Relaxed structures from a DFT study of Si on In's site at the In core of the 30° Shockley partial in InP (F-43m)

They can include metastable forms and reference structures, such as a clean host or a free molecule. Learned potentials proposed many of the starting structures, and made any amorphous part.

The defect in the dipole's cell (In287P288Si), relaxed in r2SCAN:
576
Lattice="22.3452 -20.4671 0.9988 21.172 20.4671 -0.9253 0 0 16.707" pbc="T T T"
P 13.005 9.795 -0.408
In 27.544 7.222 -0.253
P 27.514 9.775 -0.254
In 15.429 10.648 -0.283
In 29.911 10.635 -0.337
P 15.455 13.218 -0.263
P 17.894 6.391 -0.228
P 25.141 6.375 -0.196
In 20.312 7.229 -0.192
P 20.284 9.785 -0.205
In 22.697 10.629 -0.2
P 22.698 13.186 -0.158
In 25.105 14.035 -0.194
In 17.885 14.05 -0.174
In 25.214 3.822 -0.137
P 17.953 16.611 -0.079
P 25.129 16.59 -0.108
In 20.38 17.473 -0.054
In 15.86 0.441 0.035
In 22.945 0.414 0.022
P 13.522 -0.482 0.142
In 28.013 -2.97 0.231
In 13.55 -3.037 0.296
P 32.99 -3.729 0.365
In 11.179 -6.57 0.488
In 32.951 -6.319 0.479
P 11.228 -4.054 0.499
P 8.741 -7.291 0.625
In 6.347 -3.01 0.745
In 35.425 -2.926 0.862
P 6.387 -0.447 0.879
In 4.053 0.467 1.001
P 42.919 -0.432 1.095
In 40.516 0.427 1.157
P 35.62 -0.401 1.318
P 4.404 3.002 1.251
In 6.858 3.832 1.309
P 6.92 6.39 1.421
In 35.925 3.9 1.537
P 9.973 -0.64 1.641
P 35.972 6.444 1.567
In 9.36 7.207 1.616
P 11.892 2.921 1.719
P 33.53 3.11 1.697
In 31.164 7.247 1.683
P 31.142 9.798 1.721
In 11.793 10.675 1.662
In 14.302 3.826 1.844
P 14.243 6.385 1.762
P 28.77 6.378 1.82
In 16.665 7.236 1.848
P 16.648 9.798 1.818
In 26.312 10.626 1.842
P 26.435 2.967 1.948
In 28.83 3.822 1.886
P 21.525 6.378 1.904
In 23.935 7.224 1.895
P 23.904 9.78 1.885
In 19.07 10.638 1.88
P 19.085 13.198 1.919
P 26.306 13.181 1.88
In 21.502 14.048 1.937
P 31.28 -0.458 1.967
In 26.608 0.415 2.049
P 19.186 2.977 1.953
In 21.597 3.823 1.968
P 21.557 16.607 2.032
In 23.971 17.469 2.005
P 24.203 -0.438 2.097
In 12.244 0.41 2.146
In 19.352 0.427 2.134
P 16.952 -0.428 2.185
P 19.516 -17.483 2.303
In 21.929 -16.62 2.254
P 22.002 -14.062 2.337
In 24.42 -13.211 2.343
In 22.001 -6.389 2.338
P 21.937 -3.834 2.26
In 17.105 -2.981 2.299
In 24.351 -2.99 2.265
In 17.205 -13.187 2.406
P 24.445 -10.651 2.372
P 17.205 -10.636 2.43
In 19.614 -9.79 2.378
In 26.867 -9.808 2.416
P 19.589 -7.235 2.358
P 26.858 -7.247 2.383
In 14.755 -6.408 2.449
P 14.712 -3.852 2.409
P 29.237 -3.839 2.352
In 31.655 -2.959 2.39
In 33.515 0.651 2.36
In 29.28 -6.398 2.458
In 9.964 -3.105 2.483
P 31.726 -10.682 2.558
In 12.378 -9.827 2.567
P 12.36 -7.278 2.61
P 34.162 -7.213 2.596
In 7.536 -6.442 2.722
In 36.596 -6.399 2.829
P 7.561 -3.891 2.783
In 7.819 0.426 2.81
P 36.658 -3.838 2.929
In 39.104 -3.008 3.026
P 2.951 -0.437 3.103
In 0.557 0.435 3.161
P 39.363 -0.459 3.252
In 36.981 0.38 3.385
P 8.132 2.927 3.381
P 37.096 2.963 3.583
In 10.591 3.723 3.748
P 10.583 6.31 3.726
In 34.777 7.274 3.672
In 32.379 3.983 3.81
P 32.352 6.507 3.795
In 12.998 7.214 3.833
P 13.004 9.79 3.769
In 29.937 10.635 3.826
P 17.885 6.38 3.949
In 27.563 7.232 3.913
P 27.53 9.786 3.917
In 15.428 10.639 3.902
P 15.452 13.205 3.932
P 15.527 2.971 3.97
P 30.039 2.963 3.959
In 17.952 3.821 4.025
In 25.224 3.819 4.033
P 25.159 6.375 3.975
In 20.305 7.225 3.985
P 20.284 9.784 3.968
In 22.698 10.635 3.975
P 22.712 13.195 4.014
In 17.878 14.044 4.014
In 25.122 14.051 3.981
In 30.121 0.385 4.096
P 22.823 2.969 4.06
P 17.937 16.602 4.122
P 25.186 16.613 4.065
In 20.36 17.464 4.134
P 27.737 -0.456 4.19
P 20.599 -0.435 4.205
In 15.663 0.425 4.236
In 22.996 0.418 4.182
P 23.12 -17.476 4.34
In 25.545 -16.615 4.344
In 20.726 -2.987 4.344
In 18.316 -16.624 4.405
P 25.625 -14.057 4.436
In 20.799 -13.207 4.433
P 23.209 -7.243 4.435
In 18.383 -6.392 4.45
P 18.324 -3.839 4.38
P 25.566 -3.848 4.374
In 27.984 -2.999 4.414
P 13.224 -0.438 4.369
P 18.39 -14.064 4.479
In 28.052 -13.212 4.501
P 20.814 -10.648 4.464
P 28.09 -10.649 4.516
In 16.006 -9.796 4.53
In 23.229 -9.801 4.457
P 15.98 -7.247 4.521
In 25.628 -6.404 4.46
P 32.989 -3.73 4.538
In 13.479 -2.988 4.476
P 13.606 -10.653 4.626
In 30.518 -9.799 4.627
P 30.532 -7.224 4.565
In 11.117 -6.365 4.672
In 32.951 -6.317 4.656
P 11.061 -3.774 4.692
P 8.74 -7.276 4.796
In 6.432 -3.003 4.912
In 35.451 -2.971 5.028
P 6.724 -0.442 5.003
In 4.277 0.425 5.141
In 33.589 0.65 5.152
P 42.867 -0.443 5.304
In 40.479 0.429 5.392
P 4.438 2.98 5.415
P 35.828 -0.472 5.513
In 6.88 3.813 5.465
P 6.93 6.377 5.585
In 35.951 3.901 5.685
P 35.981 6.446 5.746
In 9.363 7.203 5.785
In 11.792 10.672 5.837
P 11.841 2.884 5.925
P 33.567 3.101 5.871
P 14.229 6.361 5.943
In 31.146 7.285 5.907
P 31.135 9.827 5.917
In 14.272 3.794 6.033
In 28.817 3.83 6.025
P 28.762 6.387 6
In 16.655 7.22 6.026
P 16.646 9.784 5.998
In 26.313 10.619 6.013
P 19.193 2.977 6.124
P 26.425 2.967 6.129
In 21.604 3.821 6.139
P 21.529 6.376 6.075
In 23.94 7.22 6.062
P 23.905 9.776 6.057
In 19.069 10.628 6.056
P 19.092 13.188 6.095
P 26.301 13.172 6.058
In 21.507 14.044 6.11
P 31.463 -0.387 6.178
P 21.569 16.603 6.2
In 23.981 17.477 6.164
P 16.976 -0.435 6.281
P 24.164 -0.445 6.302
In 19.372 0.426 6.266
In 26.554 0.415 6.273
In 21.919 -16.616 6.436
P 21.928 -3.838 6.448
In 24.34 -2.996 6.448
P 19.506 -17.48 6.484
P 21.999 -14.059 6.517
In 24.415 -13.201 6.522
P 24.445 -10.643 6.549
P 19.585 -7.236 6.544
In 21.996 -6.393 6.52
P 14.714 -3.857 6.536
P 29.256 -3.82 6.524
In 17.106 -2.987 6.455
In 17.212 -13.185 6.579
P 17.207 -10.634 6.615
In 19.615 -9.79 6.559
In 26.868 -9.801 6.596
P 26.865 -7.239 6.559
In 14.762 -6.411 6.607
In 29.288 -6.384 6.632
In 31.674 -2.914 6.56
In 12.1 0.398 6.564
P 31.727 -10.687 6.733
In 12.378 -9.824 6.706
P 12.363 -7.277 6.702
P 34.158 -7.217 6.774
In 7.533 -6.463 6.905
In 9.928 -3.104 6.92
In 36.59 -6.4 7.021
P 7.53 -3.914 7
P 36.637 -3.839 7.139
In 39.077 -2.992 7.217
P 2.99 -0.428 7.2
In 7.676 0.444 7.234
In 0.593 0.435 7.293
P 39.279 -0.438 7.484
In 36.888 0.464 7.64
P 8.087 2.963 7.582
P 9.929 -0.632 7.746
P 37.094 3.013 7.771
In 34.765 7.285 7.842
In 10.56 3.743 7.942
P 10.573 6.323 7.906
P 13.005 9.791 7.945
In 32.368 3.885 7.966
P 32.363 6.438 7.972
In 12.995 7.216 8.008
In 29.914 10.632 8.017
P 15.557 2.975 8.142
P 30.001 3.002 8.131
P 17.895 6.39 8.125
In 27.548 7.222 8.093
P 20.285 9.783 8.146
P 27.516 9.775 8.097
In 15.431 10.638 8.081
In 22.699 10.627 8.15
P 15.46 13.205 8.112
In 30.196 0.46 8.215
P 22.813 2.967 8.241
In 17.969 3.836 8.196
In 25.216 3.819 8.212
P 25.145 6.373 8.155
In 20.314 7.227 8.159
P 22.7 13.184 8.193
In 17.888 14.043 8.186
In 25.107 14.033 8.157
P 25.13 16.588 8.244
P 17.958 16.603 8.285
In 20.384 17.469 8.306
P 20.546 -0.431 8.393
P 27.808 -0.435 8.35
In 15.861 0.441 8.387
In 22.951 0.414 8.377
P 23.133 -17.477 8.507
In 25.558 -16.617 8.504
P 25.576 -3.839 8.549
In 20.707 -2.983 8.524
P 13.523 -0.482 8.495
In 18.331 -16.617 8.591
P 25.629 -14.059 8.602
In 20.803 -13.204 8.614
P 20.82 -10.647 8.642
In 23.234 -9.798 8.637
P 23.217 -7.24 8.612
In 18.367 -6.388 8.63
In 25.634 -6.397 8.635
P 18.3 -3.832 8.56
In 13.551 -3.036 8.649
In 27.992 -2.984 8.579
P 18.394 -14.059 8.658
In 28.06 -13.225 8.669
P 28.09 -10.658 8.69
In 15.989 -9.792 8.707
P 15.959 -7.238 8.702
P 30.526 -7.231 8.74
P 32.966 -3.742 8.715
P 13.578 -10.629 8.804
In 30.516 -9.806 8.803
In 11.18 -6.569 8.842
In 32.944 -6.327 8.832
P 11.228 -4.054 8.852
P 8.742 -7.293 8.978
In 6.349 -3.012 9.095
In 35.399 -2.935 9.214
P 6.389 -0.448 9.232
In 4.056 0.467 9.355
P 42.932 -0.438 9.471
In 40.534 0.422 9.547
P 4.404 3.002 9.604
P 35.577 -0.395 9.689
In 6.859 3.831 9.663
P 6.921 6.39 9.776
In 35.938 3.901 9.878
P 35.972 6.444 9.915
P 9.973 -0.64 9.992
In 9.36 7.206 9.971
In 11.796 10.67 10.014
P 11.891 2.921 10.072
P 33.538 3.113 10.073
P 14.244 6.384 10.115
In 31.153 7.271 10.065
P 31.137 9.817 10.091
In 14.302 3.825 10.197
In 28.809 3.842 10.227
P 28.762 6.395 10.18
In 16.667 7.231 10.203
In 23.935 7.224 10.243
P 16.652 9.791 10.177
P 23.905 9.78 10.236
In 19.074 10.633 10.234
In 26.312 10.627 10.192
P 26.307 13.181 10.231
P 19.185 2.976 10.306
P 26.424 2.97 10.308
In 21.596 3.822 10.319
P 21.525 6.377 10.255
P 19.092 13.192 10.274
In 21.508 14.043 10.291
P 31.28 -0.453 10.359
In 26.594 0.418 10.429
P 21.566 16.602 10.387
In 23.978 17.467 10.359
P 16.951 -0.428 10.538
P 24.193 -0.439 10.466
In 12.244 0.41 10.498
In 19.351 0.427 10.486
In 21.939 -16.62 10.61
P 21.935 -3.835 10.617
In 24.348 -2.991 10.623
P 19.53 -17.486 10.658
P 22.004 -14.062 10.694
In 24.422 -13.211 10.698
P 24.444 -10.651 10.727
In 19.614 -9.791 10.731
P 19.588 -7.236 10.713
P 26.855 -7.248 10.737
In 22 -6.39 10.694
P 29.224 -3.841 10.702
In 17.105 -2.981 10.653
In 31.638 -2.966 10.735
In 17.207 -13.188 10.753
P 17.205 -10.637 10.783
In 26.866 -9.809 10.77
In 14.756 -6.406 10.804
In 29.276 -6.401 10.807
P 14.712 -3.85 10.764
In 9.964 -3.104 10.836
In 33.488 0.67 10.761
P 31.727 -10.682 10.914
In 12.377 -9.821 10.924
P 34.165 -7.218 10.946
P 12.36 -7.273 10.967
In 7.536 -6.441 11.074
P 7.561 -3.89 11.135
In 36.592 -6.385 11.19
In 7.822 0.427 11.163
P 36.643 -3.812 11.293
In 39.101 -3.013 11.381
P 2.964 -0.439 11.462
In 0.575 0.436 11.524
P 39.319 -0.459 11.631
In 36.94 0.396 11.736
P 8.133 2.927 11.734
P 37.119 2.965 11.918
In 34.778 7.269 12.02
In 10.592 3.724 12.101
P 10.584 6.31 12.081
P 13.006 9.79 12.123
In 32.363 3.973 12.156
P 32.355 6.493 12.166
In 13.001 7.214 12.186
In 29.928 10.65 12.188
P 15.527 2.971 12.324
P 30.019 2.992 12.309
P 17.887 6.377 12.304
P 25.15 6.381 12.331
In 20.306 7.223 12.339
In 27.55 7.242 12.269
P 20.286 9.782 12.323
P 27.525 9.795 12.274
In 15.429 10.643 12.255
In 22.7 10.633 12.329
P 15.455 13.211 12.282
In 25.125 14.05 12.335
P 22.815 2.971 12.415
In 17.952 3.819 12.379
In 25.212 3.827 12.387
P 22.715 13.193 12.369
In 17.884 14.042 12.366
P 25.19 16.612 12.419
In 22.983 0.42 12.542
In 30.133 0.429 12.451
P 17.944 16.601 12.471
In 20.367 17.463 12.484
P 20.59 -0.437 12.561
P 27.762 -0.441 12.564
In 15.661 0.425 12.589
P 23.128 -17.474 12.698
In 25.551 -16.612 12.7
P 18.322 -3.841 12.735
P 25.576 -3.839 12.732
In 20.723 -2.989 12.7
P 13.222 -0.437 12.723
In 18.343 -16.618 12.755
P 18.39 -14.061 12.831
P 25.628 -14.054 12.791
In 20.801 -13.204 12.788
P 20.815 -10.645 12.819
In 23.231 -9.796 12.813
P 23.215 -7.238 12.79
In 18.381 -6.395 12.805
In 25.635 -6.396 12.816
In 13.478 -2.987 12.831
In 27.994 -2.987 12.77
In 28.054 -13.209 12.856
P 28.091 -10.644 12.87
In 16.005 -9.801 12.883
P 15.978 -7.251 12.875
P 30.53 -7.219 12.916
P 32.975 -3.748 12.871
P 13.604 -10.66 12.98
In 30.518 -9.797 12.982
In 11.116 -6.361 13.028
In 32.952 -6.336 13.007
P 11.06 -3.771 13.047
P 8.736 -7.265 13.154
In 6.435 -3.002 13.266
In 35.391 -2.926 13.362
P 6.732 -0.442 13.357
In 4.287 0.427 13.496
Si 33.563 0.704 13.485
P 42.864 -0.443 13.654
In 40.481 0.438 13.74
P 4.443 2.982 13.771
In 6.883 3.816 13.819
P 35.561 -0.333 13.851
P 6.933 6.38 13.938
In 35.958 3.848 14.014
P 35.954 6.398 14.093
In 9.366 7.208 14.138
P 33.572 2.899 14.156
In 11.797 10.675 14.191
P 11.841 2.885 14.28
P 14.23 6.361 14.297
In 31.139 7.289 14.262
P 16.648 9.784 14.349
P 31.133 9.829 14.271
P 31.676 -0.279 14.441
In 14.273 3.795 14.387
In 28.797 3.847 14.379
P 21.526 6.377 14.431
P 28.753 6.399 14.354
In 16.655 7.22 14.379
In 23.935 7.223 14.42
P 23.902 9.778 14.414
In 19.071 10.628 14.409
In 26.309 10.622 14.372
P 19.094 13.188 14.448
P 26.299 13.174 14.416
P 19.191 2.976 14.48
P 26.413 2.972 14.481
In 21.6 3.822 14.496
In 21.51 14.044 14.463
In 23.983 17.477 14.517
P 16.971 -0.437 14.635
In 19.365 0.426 14.622
In 26.547 0.421 14.63
P 21.572 16.603 14.553
P 24.161 -0.444 14.655
P 19.514 -17.474 14.841
In 21.928 -16.609 14.791
P 21.93 -3.84 14.802
In 17.104 -2.989 14.809
In 24.342 -2.995 14.805
P 22.003 -14.051 14.871
In 17.192 -13.211 14.932
In 24.42 -13.191 14.876
P 24.456 -10.631 14.903
In 19.606 -9.801 14.912
In 26.88 -9.78 14.95
P 19.582 -7.244 14.897
P 26.889 -7.212 14.913
In 21.994 -6.396 14.875
P 14.712 -3.86 14.89
P 29.309 -3.759 14.878
In 31.747 -2.873 14.909
In 12.101 0.4 14.919
P 17.196 -10.655 14.967
In 14.76 -6.413 14.961
In 29.316 -6.343 14.986
P 31.73 -10.681 15.087
In 12.377 -9.827 15.06
P 12.362 -7.28 15.055
P 34.163 -7.212 15.126
In 7.529 -6.456 15.263
In 9.927 -3.102 15.275
In 36.588 -6.366 15.353
P 7.529 -3.91 15.357
P 36.626 -3.789 15.453
P 2.994 -0.427 15.55
In 39.081 -2.983 15.556
In 0.598 0.437 15.639
In 7.678 0.445 15.59
P 39.223 -0.423 15.794
P 8.088 2.964 15.936
In 36.83 0.486 15.976
P 9.93 -0.631 16.102
P 37.085 3.026 16.125
In 34.765 7.269 16.197
In 10.561 3.744 16.296
In 32.384 3.823 16.293
P 10.575 6.325 16.259
P 32.375 6.387 16.287
In 12.996 7.219 16.363
In 30.258 0.473 16.538
P 15.557 2.975 16.497
P 30 3.002 16.463
P 22.812 2.967 16.596
In 17.968 3.838 16.552
P 20.542 -0.432 16.746
P 27.852 -0.424 16.668
P 23.135 -17.475 16.863
In 18.328 -16.61 16.942
In 25.56 -16.614 16.858
P 18.298 -3.835 16.913
P 25.594 -3.829 16.901
In 20.705 -2.985 16.876
P 18.389 -14.055 17.011
P 25.632 -14.056 16.955
In 20.801 -13.201 16.966
In 28.062 -13.22 17.021
P 28.094 -10.652 17.043
P 20.821 -10.644 16.995
In 23.236 -9.794 16.989
P 23.224 -7.235 16.964
In 18.365 -6.391 16.982
In 25.643 -6.389 16.988
In 15.986 -9.8 17.06
P 15.957 -7.244 17.054
P 30.533 -7.218 17.095
P 13.576 -10.643 17.153
In 30.519 -9.797 17.154
